Relaxed crystal structures

MnWN2 (P63/mmc), relaxed in r2SCAN:
{"group": "P6_3/mmc", "cell": {"a": 2.925, "c": 10.895}, "sites": [["Mn", "2a", 0, 0, 0], ["W", "2c", "1/3", "2/3", 0.25], ["N", "4f", "1/3", "2/3", 0.6317]]}

MnHfN2 (P3m1), relaxed in r2SCAN:
{"group": "P3m1", "cell": {"a": 3.236, "c": 5.406}, "sites": [["Hf", "1a", 0, 0, 0], ["Mn", "1b", "1/3", "2/3", 0.5469], ["N", "1b", "1/3", "2/3", 0.179], ["N", "1c", "2/3", "1/3", 0.7444]]}

MnTiN2 (P3m1), relaxed in r2SCAN:
{"group": "P3m1", "cell": {"a": 3.051, "c": 5.278}, "sites": [["Ti", "1a", 0, 0, 0], ["Mn", "1b", "1/3", "2/3", 0.5448], ["N", "1b", "1/3", "2/3", 0.1723], ["N", "1c", "2/3", "1/3", 0.748]]}

MnMoN2 (Pca21), relaxed in r2SCAN:
{"group": "Pca2_1", "cell": {"a": 5.068, "b": 2.913, "c": 11.46}, "sites": [["Mn", "4a", 0.0761, 0.2157, 0], ["Mo", "4a", 0.245, 0.7512, 0.225], ["N", "4a", 0.0879, 0.2531, 0.8314], ["N", "4a", 0.0881, 0.2548, 0.6095]]}

MnTiN2 (P63mc), relaxed in r2SCAN:
{"group": "P6_3mc", "cell": {"a": 3.046, "c": 10.603}, "sites": [["Ti", "2b", "1/3", "2/3", 0], ["Mn", "2a", 0, 0, 0.2728], ["N", "2a", 0, 0, 0.0867], ["N", "2b", "1/3", "2/3", 0.3754]]}

MnTiN2 (I41/amd), relaxed in r2SCAN:
{"group": "I4_1/amd", "origin": 1, "cell": {"a": 4.181, "c": 8.735}, "sites": [["Ti", "4a", 0, 0, 0], ["Mn", "4b", 0, 0, 0.5], ["N", "8e", 0, 0, 0.2435]]}

MnHfN2 (I41/amd), relaxed in r2SCAN:
{"group": "I4_1/amd", "origin": 1, "cell": {"a": 4.374, "c": 9.419}, "sites": [["Hf", "4a", 0, 0, 0], ["Mn", "4b", 0, 0, 0.5], ["N", "8e", 0, 0, 0.2363]]}

MnHfN2 (P4/mmm), relaxed in r2SCAN:
{"group": "P4/mmm", "cell": {"a": 3.15, "c": 4.393}, "sites": [["Mn", "1a", 0, 0, 0], ["Hf", "1d", 0.5, 0.5, 0.5], ["N", "1b", 0, 0, 0.5], ["N", "1c", 0.5, 0.5, 0]]}
